Relaxed structures from a DFT study of these cases:
- (benzene)(1,3-cyclohexadiene)ruthenium adsorbed on a full inhibitor layer of butanethiol (bound by BuSH → C4H9S* + ½ H2; 5.6 per nm²) on bare TiN(100)
- the reaction [C4H9S]* + Ru(C6H6)(chd) → [C4H9S]Ru(C6H6)* + chd (Ru(C6H6)(chd) = (benzene)(1,3-cyclohexadiene)ruthenium) at a full inhibitor layer of butanethiol (bound by BuSH → C4H9S* + ½ H2; 5.6 per nm²) on bare TiN(100)
- the reaction Ru(C6H6)(chd) → Ru(chd)* + C6H6* (Ru(C6H6)(chd) = (benzene)(1,3-cyclohexadiene)ruthenium) at a full inhibitor layer of butanethiol (bound by BuSH → C4H9S* + ½ H2; 5.6 per nm²) on bare TiN(100)
- (benzene)(1,3-cyclohexadiene)ruthenium adsorbed on a full inhibitor layer of butanethiol (bound by BuSH → C4H9S* + ½ H2; 5.6 per nm²), less one molecule per cell, on bare TiN(100)
- the reaction [C4H9S]* + Ru(C6H6)(chd) → [C4H9S]Ru(C6H6)* + chd (Ru(C6H6)(chd) = (benzene)(1,3-cyclohexadiene)ruthenium) at a full inhibitor layer of butanethiol (bound by BuSH → C4H9S* + ½ H2; 5.6 per nm²), less one molecule per cell, on bare TiN(100)
- the reaction Ru(C6H6)(chd) → Ru(chd)* + C6H6* (Ru(C6H6)(chd) = (benzene)(1,3-cyclohexadiene)ruthenium) at a full inhibitor layer of butanethiol (bound by BuSH → C4H9S* + ½ H2; 5.6 per nm²), less one molecule per cell, on bare TiN(100)

They can include metastable forms and reference structures, such as a clean host or a free molecule. Learned potentials proposed many of the starting structures, and made any amorphous part.

A slab (C52H104N80RuS10Ti80), relaxed in r2SCAN+rVV10 with the first 80 atoms held:
327
Lattice="13.3585 0 0 0 13.3585 0 0 0 32.5" pbc="T T F"
N 0 0 6
N 6.679 0 6
Ti 4.676 0.668 6
Ti 11.355 0.668 6
N 2.672 1.336 6
N 9.351 1.336 6
Ti 0.668 2.004 6
Ti 7.347 2.004 6
N 5.343 2.672 6
N 12.023 2.672 6
Ti 3.34 3.34 6
Ti 10.019 3.34 6
N 1.336 4.008 6
N 8.015 4.008 6
Ti 6.011 4.676 6
Ti 12.691 4.676 6
N 4.008 5.343 6
N 10.687 5.343 6
Ti 2.004 6.011 6
Ti 8.683 6.011 6
N 0 6.679 6
N 6.679 6.679 6
Ti 4.676 7.347 6
Ti 11.355 7.347 6
N 2.672 8.015 6
N 9.351 8.015 6
Ti 0.668 8.683 6
Ti 7.347 8.683 6
N 5.343 9.351 6
N 12.023 9.351 6
Ti 3.34 10.019 6
Ti 10.019 10.019 6
N 1.336 10.687 6
N 8.015 10.687 6
Ti 6.011 11.355 6
Ti 12.691 11.355 6
N 4.008 12.023 6
N 10.687 12.023 6
Ti 2.004 12.691 6
Ti 8.683 12.691 6
Ti 0 0 8.112
Ti 6.679 0 8.112
N 4.676 0.668 8.112
N 11.355 0.668 8.112
Ti 2.672 1.336 8.112
Ti 9.351 1.336 8.112
N 0.668 2.004 8.112
N 7.347 2.004 8.112
Ti 5.343 2.672 8.112
Ti 12.023 2.672 8.112
N 3.34 3.34 8.112
N 10.019 3.34 8.112
Ti 1.336 4.008 8.112
Ti 8.015 4.008 8.112
N 6.011 4.676 8.112
N 12.691 4.676 8.112
Ti 4.008 5.343 8.112
Ti 10.687 5.343 8.112
N 2.004 6.011 8.112
N 8.683 6.011 8.112
Ti 0 6.679 8.112
Ti 6.679 6.679 8.112
N 4.676 7.347 8.112
N 11.355 7.347 8.112
Ti 2.672 8.015 8.112
Ti 9.351 8.015 8.112
N 0.668 8.683 8.112
N 7.347 8.683 8.112
Ti 5.343 9.351 8.112
Ti 12.023 9.351 8.112
N 3.34 10.019 8.112
N 10.019 10.019 8.112
Ti 1.336 10.687 8.112
Ti 8.015 10.687 8.112
N 6.011 11.355 8.112
N 12.691 11.355 8.112
Ti 4.008 12.023 8.112
Ti 10.687 12.023 8.112
N 2.004 12.691 8.112
N 8.683 12.691 8.112
Ti 4.662 0.661 10.235
Ti 11.366 0.674 10.223
Ti 0.655 1.997 10.235
Ti 7.359 2.009 10.223
Ti 3.351 3.345 10.223
Ti 10.006 3.333 10.235
Ti 5.998 4.668 10.235
Ti 12.702 4.681 10.223
Ti 1.99 6.004 10.236
Ti 8.694 6.016 10.223
Ti 11.342 7.34 10.235
Ti 4.687 7.352 10.223
Ti 0.679 8.688 10.223
Ti 7.334 8.676 10.235
Ti 3.326 10.012 10.235
Ti 10.03 10.024 10.223
Ti 12.678 11.348 10.235
Ti 6.023 11.36 10.223
Ti 2.015 12.696 10.223
Ti 8.67 12.684 10.235
N 6.673 0.008 10.266
N 2.666 1.344 10.266
N 9.355 1.326 10.269
N 5.347 2.662 10.269
N 12.017 2.68 10.266
N 1.34 3.998 10.269
N 8.009 4.016 10.266
N 10.691 5.333 10.269
N 4.001 5.352 10.266
N 6.683 6.669 10.269
N 13.352 6.688 10.267
N 2.675 8.005 10.269
N 9.345 8.023 10.266
N 12.026 9.341 10.268
N 5.337 9.359 10.266
N 1.329 10.695 10.266
N 8.019 10.677 10.268
N 4.011 12.013 10.268
N 10.681 12.031 10.265
N 0.004 13.349 10.268
N 4.608 0.636 12.292
N 11.415 0.699 12.255
N 0.601 1.972 12.294
N 7.406 2.034 12.258
N 9.952 3.308 12.294
N 3.398 3.37 12.256
N 5.943 4.643 12.293
N 12.75 4.706 12.256
N 1.936 5.98 12.293
N 8.742 6.041 12.258
N 11.287 7.316 12.293
N 4.734 7.377 12.258
N 0.726 8.713 12.258
N 7.279 8.651 12.292
N 3.27 9.987 12.29
N 10.078 10.049 12.256
N 12.622 11.323 12.291
N 6.07 11.384 12.259
N 2.063 12.721 12.257
N 8.615 12.659 12.292
Ti 6.671 0.022 12.376
Ti 9.366 1.313 12.371
Ti 2.663 1.358 12.376
Ti 5.358 2.648 12.371
Ti 12.015 2.695 12.376
Ti 1.351 3.984 12.371
Ti 8.007 4.03 12.376
Ti 10.701 5.321 12.372
Ti 3.999 5.366 12.376
Ti 6.693 6.656 12.371
Ti 13.349 6.703 12.376
Ti 2.685 7.991 12.371
Ti 9.342 8.038 12.374
Ti 12.037 9.328 12.372
Ti 5.334 9.374 12.374
Ti 1.326 10.71 12.374
Ti 8.029 10.664 12.37
Ti 4.021 12 12.371
Ti 10.679 12.044 12.373
Ti 0.014 13.337 12.371
S 10.282 0.077 14.507
S 6.27 1.409 14.516
S 2.272 2.748 14.516
S 11.62 4.092 14.514
S 7.603 5.417 14.515
S 3.595 6.756 14.514
S 12.94 8.101 14.518
S 8.935 9.434 14.509
S 4.916 10.767 14.511
S 0.918 12.108 14.511
H 6.75 8.614 15.131
H 2.724 9.965 15.139
H 4.092 0.595 15.179
H 0.098 1.928 15.181
H 9.442 3.279 15.17
H 5.425 4.593 15.164
H 1.415 5.937 15.161
H 10.757 7.293 15.169
H 12.096 11.3 15.169
H 8.104 12.621 15.164
C 5.053 0.732 15.688
C 1.056 2.076 15.692
C 10.398 3.426 15.685
C 6.379 4.742 15.682
C 2.369 6.085 15.68
C 11.712 7.44 15.688
C 7.698 8.764 15.661
C 3.677 10.099 15.664
C 13.054 11.442 15.682
C 9.061 12.768 15.677
H 1.418 1.09 15.991
H 10.757 2.44 15.988
H 6.741 3.756 15.982
H 2.729 5.099 15.982
H 12.068 6.454 15.993
H 8.054 7.778 15.969
H 4.024 9.107 15.959
H 0.051 10.453 15.979
H 9.42 11.782 15.983
H 5.411 13.099 15.974
H 8.487 1.288 16.539
H 7.105 10.638 16.526
H 4.464 2.586 16.594
H 0.478 3.947 16.569
H 9.81 5.297 16.557
H 5.779 6.607 16.555
H 1.775 7.954 16.551
H 11.126 9.315 16.553
H 3.082 11.96 16.552
H 12.468 13.309 16.565
C 8.906 0.334 16.874
C 4.904 1.633 16.904
C 0.894 2.99 16.898
C 10.234 4.344 16.887
C 6.21 5.657 16.885
C 2.199 7.001 16.883
C 11.545 8.361 16.888
C 7.51 9.678 16.861
C 3.509 11.005 16.874
C 12.9 12.356 16.888
H 9.899 0.551 17.286
H 5.899 1.859 17.304
H 1.884 3.203 17.32
H 11.223 4.565 17.306
H 7.199 5.885 17.302
H 3.187 7.223 17.303
H 12.534 8.579 17.309
H 8.488 9.885 17.311
H 4.498 11.226 17.293
H 0.535 12.581 17.293
H 0.33 6.17 17.548
H 5.614 8.861 17.466
H 1.645 10.162 17.537
H 3.054 0.788 17.613
H 12.377 2.169 17.556
H 8.367 3.511 17.553
H 4.35 4.812 17.559
H 9.672 7.537 17.553
H 11.043 11.523 17.59
H 7.031 12.899 17.579
C 6.594 9.064 17.913
C 4.057 1 18.003
C 0.009 2.38 17.978
C 9.357 3.729 17.971
C 5.339 5.04 17.973
C 1.32 6.388 17.967
C 10.661 7.757 17.974
C 2.635 10.38 17.955
C 12.042 11.741 17.988
C 8.034 13.101 17.974
H 6.997 8.091 18.214
H 3.059 9.412 18.243
H 4.487 0.027 18.269
H 0.421 1.41 18.274
H 9.779 2.762 18.265
H 5.768 4.078 18.275
H 1.74 5.422 18.265
H 11.078 6.791 18.279
H 12.468 10.774 18.276
H 8.441 12.126 18.267
H 7.485 1.606 18.946
H 8.779 5.583 18.949
H 4.749 6.897 18.935
H 0.741 8.246 18.937
H 10.083 9.622 18.935
H 6.02 10.921 18.891
H 2.07 12.232 18.946
H 11.47 0.232 18.979
H 3.497 2.834 19.027
H 12.798 4.237 18.953
C 6.431 9.94 19.146
C 7.941 0.644 19.196
C 13.223 3.263 19.209
C 9.211 4.611 19.203
C 5.189 5.932 19.199
C 1.173 7.276 19.195
C 10.512 8.652 19.198
C 2.489 11.253 19.194
C 11.922 12.624 19.223
C 3.952 1.865 19.251
H 8.936 0.85 19.601
H 7.391 10.107 19.636
H 4.942 2.06 19.673
H 0.835 3.443 19.679
H 10.182 4.797 19.669
H 6.161 6.13 19.66
H 2.144 7.463 19.662
H 11.481 8.842 19.667
H 3.459 11.424 19.669
H 12.905 12.824 19.658
H 0.527 6.812 19.944
H 9.864 8.196 19.95
H 5.763 9.474 19.876
H 1.834 10.787 19.934
H 7.357 0.181 19.994
H 3.35 1.381 20.024
H 12.573 2.8 19.955
H 8.567 4.143 19.951
H 4.55 5.467 19.953
H 11.308 12.152 19.992
H 8.823 11.614 20.481
H 5.285 12.614 20.699
C 8.932 11.507 21.555
H 8.034 9.565 21.729
C 5.461 12.574 21.768
H 6.085 1.29 21.92
H 5.021 10.461 21.928
H 9.583 0.211 21.953
C 8.542 10.344 22.294
C 9.353 12.595 22.372
C 5.917 0.364 22.456
C 5.303 11.356 22.466
Ru 7.356 12.062 22.873
H 10.279 9.306 23.022
C 9.41 9.841 23.429
C 6.174 0.295 23.848
C 9.303 12.316 23.776
C 5.524 11.291 23.873
H 8.846 9.109 24.012
C 9.853 11.011 24.315
H 6.563 1.16 24.368
H 5.403 10.355 24.4
H 10.949 11.066 24.376
H 9.427 13.172 24.437
C 5.954 12.441 24.559
H 9.498 10.873 25.34
H 6.178 12.39 25.616

A slab (C52H104N80RuS10Ti80), relaxed in r2SCAN+rVV10 with the first 80 atoms held:
327
Lattice="13.3585 0 0 0 13.3585 0 0 0 32.5" pbc="T T F"
N 0 0 6
N 6.679 0 6
Ti 4.676 0.668 6
Ti 11.355 0.668 6
N 2.672 1.336 6
N 9.351 1.336 6
Ti 0.668 2.004 6
Ti 7.347 2.004 6
N 5.343 2.672 6
N 12.023 2.672 6
Ti 3.34 3.34 6
Ti 10.019 3.34 6
N 1.336 4.008 6
N 8.015 4.008 6
Ti 6.011 4.676 6
Ti 12.691 4.676 6
N 4.008 5.343 6
N 10.687 5.343 6
Ti 2.004 6.011 6
Ti 8.683 6.011 6
N 0 6.679 6
N 6.679 6.679 6
Ti 4.676 7.347 6
Ti 11.355 7.347 6
N 2.672 8.015 6
N 9.351 8.015 6
Ti 0.668 8.683 6
Ti 7.347 8.683 6
N 5.343 9.351 6
N 12.023 9.351 6
Ti 3.34 10.019 6
Ti 10.019 10.019 6
N 1.336 10.687 6
N 8.015 10.687 6
Ti 6.011 11.355 6
Ti 12.691 11.355 6
N 4.008 12.023 6
N 10.687 12.023 6
Ti 2.004 12.691 6
Ti 8.683 12.691 6
Ti 0 0 8.112
Ti 6.679 0 8.112
N 4.676 0.668 8.112
N 11.355 0.668 8.112
Ti 2.672 1.336 8.112
Ti 9.351 1.336 8.112
N 0.668 2.004 8.112
N 7.347 2.004 8.112
Ti 5.343 2.672 8.112
Ti 12.023 2.672 8.112
N 3.34 3.34 8.112
N 10.019 3.34 8.112
Ti 1.336 4.008 8.112
Ti 8.015 4.008 8.112
N 6.011 4.676 8.112
N 12.691 4.676 8.112
Ti 4.008 5.343 8.112
Ti 10.687 5.343 8.112
N 2.004 6.011 8.112
N 8.683 6.011 8.112
Ti 0 6.679 8.112
Ti 6.679 6.679 8.112
N 4.676 7.347 8.112
N 11.355 7.347 8.112
Ti 2.672 8.015 8.112
Ti 9.351 8.015 8.112
N 0.668 8.683 8.112
N 7.347 8.683 8.112
Ti 5.343 9.351 8.112
Ti 12.023 9.351 8.112
N 3.34 10.019 8.112
N 10.019 10.019 8.112
Ti 1.336 10.687 8.112
Ti 8.015 10.687 8.112
N 6.011 11.355 8.112
N 12.691 11.355 8.112
Ti 4.008 12.023 8.112
Ti 10.687 12.023 8.112
N 2.004 12.691 8.112
N 8.683 12.691 8.112
Ti 4.662 0.661 10.235
Ti 11.366 0.674 10.224
Ti 0.655 1.997 10.235
Ti 7.358 2.009 10.225
Ti 3.351 3.345 10.224
Ti 10.006 3.333 10.236
Ti 5.998 4.669 10.236
Ti 12.702 4.681 10.224
Ti 1.991 6.005 10.236
Ti 8.694 6.017 10.225
Ti 11.342 7.341 10.235
Ti 4.686 7.352 10.225
Ti 0.678 8.688 10.225
Ti 7.334 8.676 10.235
Ti 3.326 10.012 10.235
Ti 10.03 10.024 10.224
Ti 12.678 11.348 10.235
Ti 6.022 11.36 10.225
Ti 2.015 12.696 10.224
Ti 8.67 12.684 10.235
N 6.673 0.008 10.266
N 2.666 1.343 10.266
N 9.354 1.327 10.268
N 5.347 2.662 10.269
N 12.017 2.68 10.266
N 1.339 3.998 10.269
N 8.009 4.015 10.266
N 10.69 5.334 10.269
N 4.001 5.351 10.266
N 6.682 6.67 10.269
N 13.352 6.687 10.267
N 2.674 8.006 10.268
N 9.345 8.023 10.266
N 12.026 9.342 10.268
N 5.337 9.359 10.266
N 1.329 10.695 10.266
N 8.018 10.678 10.268
N 4.01 12.013 10.268
N 10.681 12.031 10.265
N 0.003 13.35 10.268
N 4.608 0.636 12.293
N 11.414 0.699 12.257
N 0.601 1.973 12.294
N 7.405 2.033 12.26
N 9.952 3.308 12.294
N 3.398 3.369 12.259
N 5.944 4.644 12.293
N 12.749 4.706 12.258
N 1.936 5.98 12.293
N 8.741 6.041 12.26
N 11.287 7.316 12.293
N 4.733 7.377 12.26
N 0.725 8.713 12.26
N 7.279 8.651 12.292
N 3.271 9.987 12.291
N 10.077 10.049 12.259
N 12.622 11.323 12.291
N 6.069 11.384 12.261
N 2.061 12.72 12.26
N 8.615 12.659 12.292
Ti 6.67 0.022 12.375
Ti 9.365 1.313 12.37
Ti 2.663 1.358 12.376
Ti 5.357 2.649 12.371
Ti 12.014 2.695 12.376
Ti 1.35 3.985 12.371
Ti 8.006 4.03 12.376
Ti 10.701 5.321 12.371
Ti 3.998 5.366 12.376
Ti 6.693 6.656 12.371
Ti 13.349 6.703 12.376
Ti 2.685 7.992 12.371
Ti 9.342 8.039 12.375
Ti 12.036 9.328 12.372
Ti 5.333 9.374 12.374
Ti 1.325 10.71 12.375
Ti 8.028 10.665 12.371
Ti 4.021 12.001 12.371
Ti 10.678 12.045 12.373
Ti 0.013 13.337 12.372
S 10.277 0.077 14.509
S 6.267 1.41 14.519
S 2.266 2.749 14.52
S 11.617 4.092 14.517
S 7.601 5.417 14.518
S 3.593 6.757 14.518
S 12.94 8.101 14.52
S 8.932 9.434 14.514
S 4.914 10.767 14.514
S 0.912 12.108 14.517
H 6.747 8.617 15.141
H 2.722 9.967 15.145
H 4.089 0.599 15.182
H 0.089 1.938 15.184
H 9.438 3.282 15.175
H 5.421 4.6 15.169
H 1.412 5.947 15.169
H 10.756 7.297 15.173
H 12.087 11.305 15.174
H 8.096 12.627 15.167
C 5.05 0.735 15.691
C 1.048 2.08 15.695
C 10.395 3.426 15.689
C 6.377 4.743 15.685
C 2.368 6.089 15.686
C 11.711 7.44 15.69
C 7.696 8.765 15.669
C 3.675 10.102 15.669
C 13.045 11.444 15.688
C 9.054 12.769 15.68
H 1.406 1.091 15.991
H 10.752 2.438 15.99
H 6.736 3.755 15.983
H 2.723 5.1 15.985
H 12.066 6.452 15.994
H 8.052 7.778 15.975
H 4.023 9.11 15.966
H 0.04 10.454 15.985
H 9.41 11.781 15.982
H 5.406 13.102 15.98
H 8.488 1.289 16.546
H 7.103 10.637 16.538
H 4.472 2.596 16.592
H 0.48 3.952 16.576
H 9.816 5.298 16.563
H 5.79 6.61 16.563
H 1.789 7.96 16.562
H 11.134 9.316 16.559
H 3.089 11.968 16.551
H 12.47 13.314 16.569
C 8.904 0.333 16.878
C 4.9 1.639 16.906
C 0.892 2.992 16.903
C 10.235 4.342 16.893
C 6.213 5.656 16.891
C 2.205 7.003 16.891
C 11.547 8.359 16.893
C 7.511 9.677 16.871
C 3.51 11.012 16.876
C 12.89 12.357 16.895
H 9.898 0.546 17.29
H 5.895 1.855 17.315
H 1.882 3.199 17.326
H 11.224 4.557 17.314
H 7.202 5.873 17.312
H 3.194 7.215 17.315
H 12.535 8.57 17.319
H 8.489 9.886 17.32
H 4.499 11.227 17.298
H 0.524 12.572 17.309
H 0.325 6.189 17.549
H 9.666 7.543 17.544
H 5.62 8.848 17.472
H 1.637 10.185 17.54
H 3.035 0.814 17.596
H 12.369 2.182 17.557
H 8.36 3.521 17.551
H 4.34 4.83 17.556
H 11.02 11.541 17.577
H 7.027 12.902 17.582
C 6.597 9.059 17.923
C 4.037 1.014 17.996
C 0.002 2.382 17.98
C 9.351 3.729 17.973
C 5.332 5.041 17.974
C 1.317 6.393 17.97
C 10.654 7.754 17.971
C 2.63 10.394 17.957
C 12.016 11.748 17.986
C 8.031 13.099 17.977
H 7.006 8.088 18.224
H 3.046 9.423 18.246
H 4.453 0.036 18.265
H 0.407 1.408 18.271
H 9.765 2.758 18.264
H 5.748 4.071 18.267
H 1.725 5.421 18.264
H 11.064 6.784 18.273
H 12.43 10.776 18.275
H 8.435 12.123 18.269
H 10.081 9.617 18.941
H 6.007 10.911 18.899
H 2.073 12.249 18.948
H 11.463 0.247 18.972
H 7.49 1.605 18.955
H 3.49 2.854 19.016
H 12.808 4.24 18.966
H 8.788 5.585 18.956
H 4.771 6.899 18.953
H 0.762 8.253 18.95
C 7.942 0.641 19.202
C 3.928 1.879 19.245
C 13.224 3.261 19.216
C 9.21 4.609 19.208
C 5.195 5.924 19.207
C 1.18 7.276 19.204
C 10.504 8.642 19.199
C 6.423 9.933 19.155
C 2.495 11.271 19.194
C 11.893 12.631 19.221
H 8.938 0.84 19.607
H 4.914 2.058 19.683
H 0.839 3.43 19.686
H 10.182 4.783 19.677
H 6.169 6.101 19.672
H 2.153 7.447 19.673
H 11.471 8.824 19.676
H 7.379 10.109 19.652
H 3.471 11.444 19.656
H 12.872 12.811 19.673
H 0.526 6.816 19.949
H 9.85 8.183 19.944
H 5.757 9.464 19.884
H 1.849 10.808 19.944
H 7.357 0.176 19.997
H 3.307 1.403 20.008
H 12.571 2.799 19.96
H 8.559 4.144 19.952
H 4.546 5.461 19.955
H 11.256 12.169 19.98
H 8.796 11.602 20.511
H 5.255 12.733 20.634
C 8.871 11.517 21.59
C 5.389 12.618 21.704
H 8.163 9.439 21.754
H 4.65 10.577 21.761
H 9.267 0.231 21.98
H 6.265 1.224 21.966
C 8.522 10.319 22.278
C 5.049 11.401 22.339
C 5.949 0.314 22.462
C 9.187 12.614 22.456
Ru 7.187 11.879 22.846
H 11.152 12.382 23.302
C 10.107 12.407 23.642
C 8.56 10.442 23.704
C 5.258 11.253 23.73
C 6.114 0.185 23.871
H 5.045 10.306 24.21
H 8.119 9.62 24.266
H 10.024 13.268 24.311
H 6.547 0.995 24.443
H 10.592 10.422 24.409
C 9.739 11.113 24.38
C 5.767 12.336 24.502
H 9.482 11.324 25.421
H 5.936 12.211 25.564

A slab (C48H95N80RuS9Ti80), relaxed in r2SCAN+rVV10 with the first 80 atoms held:
313
Lattice="13.3585 0 0 0 13.3585 0 0 0 32.5" pbc="T T F"
N 0 0 6
N 6.679 0 6
Ti 4.676 0.668 6
Ti 11.355 0.668 6
N 2.672 1.336 6
N 9.351 1.336 6
Ti 0.668 2.004 6
Ti 7.347 2.004 6
N 5.343 2.672 6
N 12.023 2.672 6
Ti 3.34 3.34 6
Ti 10.019 3.34 6
N 1.336 4.008 6
N 8.015 4.008 6
Ti 6.011 4.676 6
Ti 12.691 4.676 6
N 4.008 5.343 6
N 10.687 5.343 6
Ti 2.004 6.011 6
Ti 8.683 6.011 6
N 0 6.679 6
N 6.679 6.679 6
Ti 4.676 7.347 6
Ti 11.355 7.347 6
N 2.672 8.015 6
N 9.351 8.015 6
Ti 0.668 8.683 6
Ti 7.347 8.683 6
N 5.343 9.351 6
N 12.023 9.351 6
Ti 3.34 10.019 6
Ti 10.019 10.019 6
N 1.336 10.687 6
N 8.015 10.687 6
Ti 6.011 11.355 6
Ti 12.691 11.355 6
N 4.008 12.023 6
N 10.687 12.023 6
Ti 2.004 12.691 6
Ti 8.683 12.691 6
Ti 0 0 8.112
Ti 6.679 0 8.112
N 4.676 0.668 8.112
N 11.355 0.668 8.112
Ti 2.672 1.336 8.112
Ti 9.351 1.336 8.112
N 0.668 2.004 8.112
N 7.347 2.004 8.112
Ti 5.343 2.672 8.112
Ti 12.023 2.672 8.112
N 3.34 3.34 8.112
N 10.019 3.34 8.112
Ti 1.336 4.008 8.112
Ti 8.015 4.008 8.112
N 6.011 4.676 8.112
N 12.691 4.676 8.112
Ti 4.008 5.343 8.112
Ti 10.687 5.343 8.112
N 2.004 6.011 8.112
N 8.683 6.011 8.112
Ti 0 6.679 8.112
Ti 6.679 6.679 8.112
N 4.676 7.347 8.112
N 11.355 7.347 8.112
Ti 2.672 8.015 8.112
Ti 9.351 8.015 8.112
N 0.668 8.683 8.112
N 7.347 8.683 8.112
Ti 5.343 9.351 8.112
Ti 12.023 9.351 8.112
N 3.34 10.019 8.112
N 10.019 10.019 8.112
Ti 1.336 10.687 8.112
Ti 8.015 10.687 8.112
N 6.011 11.355 8.112
N 12.691 11.355 8.112
Ti 4.008 12.023 8.112
Ti 10.687 12.023 8.112
N 2.004 12.691 8.112
N 8.683 12.691 8.112
Ti 4.695 0.655 10.211
Ti 11.373 0.671 10.219
N 2.677 1.336 10.232
Ti 0.652 1.997 10.209
Ti 7.364 2.022 10.241
Ti 10.023 3.321 10.246
Ti 5.997 4.662 10.242
Ti 12.7 4.686 10.221
N 10.681 5.347 10.24
Ti 1.981 6.005 10.24
Ti 8.665 6.024 10.21
Ti 4.682 7.335 10.238
Ti 11.338 7.373 10.221
Ti 0.677 8.689 10.222
Ti 7.33 8.678 10.236
Ti 3.332 10 10.231
Ti 10.024 10.034 10.222
Ti 12.676 11.345 10.231
Ti 6.028 11.357 10.222
Ti 2.017 12.666 10.201
Ti 8.676 12.7 10.245
N 6.686 0.012 10.268
N 9.361 1.331 10.28
N 5.342 2.666 10.271
N 12.025 2.68 10.26
Ti 3.338 3.361 10.254
N 1.329 4.001 10.274
N 8.016 4.015 10.276
N 3.993 5.346 10.28
N 6.672 6.668 10.273
N 13.344 6.692 10.266
N 2.673 7.999 10.273
N 9.338 8.031 10.262
N 5.336 9.352 10.269
N 12.024 9.351 10.265
N 1.331 10.686 10.263
N 8.02 10.683 10.27
N 4.019 12.004 10.255
N 10.683 12.036 10.269
N 0.011 13.342 10.261
N 4.622 0.619 12.242
Ti 2.692 1.333 12.211
N 0.711 1.935 12.242
Ti 10.679 5.348 12.222
N 8.725 6.055 12.243
N 2.079 12.698 12.219
N 11.443 0.695 12.252
N 7.42 2.038 12.297
N 5.939 4.64 12.306
N 12.651 4.745 12.282
N 1.908 5.981 12.298
N 11.279 7.341 12.283
N 4.724 7.372 12.273
N 0.718 8.71 12.258
N 7.276 8.652 12.293
N 3.274 9.98 12.292
N 10.075 10.059 12.258
N 12.631 11.33 12.298
N 6.073 11.385 12.253
N 8.622 12.667 12.3
Ti 6.667 0.039 12.366
Ti 9.389 1.334 12.393
Ti 5.346 2.667 12.381
Ti 12.057 2.666 12.372
N 3.324 3.327 12.442
N 10.036 3.347 12.425
Ti 1.275 3.998 12.367
Ti 8.024 4.023 12.392
Ti 3.97 5.335 12.399
Ti 6.692 6.644 12.377
Ti 13.326 6.726 12.366
Ti 2.685 7.982 12.372
Ti 9.329 8.056 12.37
Ti 12.031 9.341 12.378
Ti 5.336 9.368 12.378
Ti 1.331 10.707 12.369
Ti 8.027 10.677 12.374
Ti 4.031 11.979 12.354
Ti 10.684 12.059 12.382
Ti 0.035 13.319 12.365
S 10.273 0.116 14.52
S 6.045 1.47 14.519
S 13.302 3.013 14.526
S 7.661 5.397 14.544
S 3.596 6.701 14.533
S 12.939 8.194 14.546
S 8.922 9.453 14.512
S 4.929 10.792 14.511
S 0.982 12.184 14.485
H 3.901 0.389 14.699
H 11.983 4.989 14.868
H 8.092 12.589 15.035
H 2.756 9.941 15.146
H 5.493 4.583 15.202
H 1.412 5.886 15.159
H 6.752 8.605 15.157
H 3.497 2.802 15.325
H 10.768 7.412 15.291
H 12.162 11.483 15.253
C 4.557 0.924 15.4
H 10.449 3.152 15.543
C 12.342 4.185 15.524
C 8.983 12.836 15.624
C 6.444 4.727 15.724
C 2.362 6.02 15.689
C 7.7 8.781 15.68
C 3.703 10.111 15.671
C 13.13 11.661 15.734
C 11.722 7.634 15.784
H 6.797 3.739 16.029
H 2.714 5.032 15.998
H 8.076 7.806 16.001
H 4.078 9.133 15.982
H 9.353 11.898 16.045
H 4.869 0.182 16.139
H 1.903 1.058 16.06
C 3.799 2.057 16.073
H 0.12 10.706 16.133
H 8.294 1.407 16.24
H 13.031 4.641 16.241
H 12.108 6.704 16.203
C 11.187 3.523 16.264
H 12.677 0.299 16.382
H 1.745 7.882 16.541
H 11.076 9.559 16.499
H 7.05 10.645 16.517
H 2.992 11.938 16.543
H 5.856 6.599 16.594
C 8.632 0.479 16.712
H 10.119 5.339 16.704
C 2.57 1.52 16.795
H 4.46 2.573 16.778
H 11.563 2.642 16.796
C 13.018 12.715 16.826
H 1.457 3.365 16.905
C 6.266 5.64 16.927
C 2.193 6.945 16.887
C 11.533 8.65 16.902
C 7.501 9.713 16.867
C 3.5 11.025 16.871
H 6.743 12.867 17.003
H 0.656 12.907 17.237
H 9.525 0.727 17.296
C 10.529 4.482 17.25
H 3.185 7.198 17.282
H 12.516 8.936 17.292
H 8.479 9.973 17.289
H 4.478 11.33 17.266
H 8.624 3.463 17.423
H 7.247 5.848 17.372
H 2.886 0.713 17.467
H 4.369 4.829 17.54
H 5.654 8.839 17.539
C 1.81 2.578 17.574
H 0.379 6.034 17.615
H 1.734 10.021 17.576
H 11.083 12.118 17.555
C 7.534 13.301 17.626
H 9.694 7.823 17.661
H 6.494 1.81 17.934
H 11.298 4.879 17.925
C 5.352 5.027 17.983
C 1.351 6.349 18.011
C 10.684 8.098 18.044
C 6.635 9.092 17.958
C 2.701 10.348 17.977
C 12.086 12.302 17.957
H 0.936 2.151 18.074
C 9.425 3.829 18.069
H 7.931 12.473 18.225
H 2.434 3.04 18.344
H 5.759 4.051 18.277
H 7.08 8.143 18.275
H 3.222 9.434 18.285
H 1.838 5.442 18.385
H 11.135 7.17 18.412
H 12.425 11.349 18.379
C 6.934 1.006 18.533
H 9.807 2.976 18.635
H 11.681 0.957 18.656
H 8.987 4.533 18.781
H 0.632 8.233 18.815
H 10.116 10.03 18.864
H 6.002 10.951 18.889
H 1.9 12.128 18.923
H 4.782 6.882 18.958
C 12.021 13.356 19.055
H 6.148 0.596 19.172
H 7.691 1.455 19.181
C 5.188 5.902 19.219
C 1.127 7.322 19.162
C 10.543 9.081 19.199
C 6.46 10 19.168
C 2.48 11.24 19.189
H 13.009 0.161 19.499
H 2.893 0.824 19.604
H 2.076 7.618 19.618
H 11.517 9.301 19.644
H 7.425 10.224 19.63
H 3.432 11.577 19.608
H 4.365 2.846 19.689
H 6.15 6.068 19.714
H 0.686 3.934 19.764
H 4.511 5.444 19.944
H 0.51 6.876 19.943
H 5.827 9.534 19.927
H 11.338 13.066 19.857
H 9.899 8.682 19.986
H 1.935 10.713 19.977
C 3.217 1.217 20.559
C 4.062 2.355 20.605
C 0.781 3.937 20.844
H 2.331 5.414 20.973
H 12.866 2.187 21.22
C 1.668 4.795 21.574
C 0.123 2.969 21.653
H 2.191 13.056 21.726
C 2.833 0.57 21.759
Ru 2.234 2.736 21.837
C 4.448 2.893 21.855
H 5.033 3.804 21.887
H 0.563 6.287 22.667
C 1.216 5.428 22.874
C 3.201 1.132 23.001
C 0.469 3.045 23.041
C 4.022 2.293 23.064
H 2.089 5.829 23.397
H 0.143 2.212 23.661
C 0.498 4.388 23.744
H 2.829 0.692 23.918
H 4.297 2.72 24.018
H 12.832 4.711 23.975
H 1.006 4.275 24.705
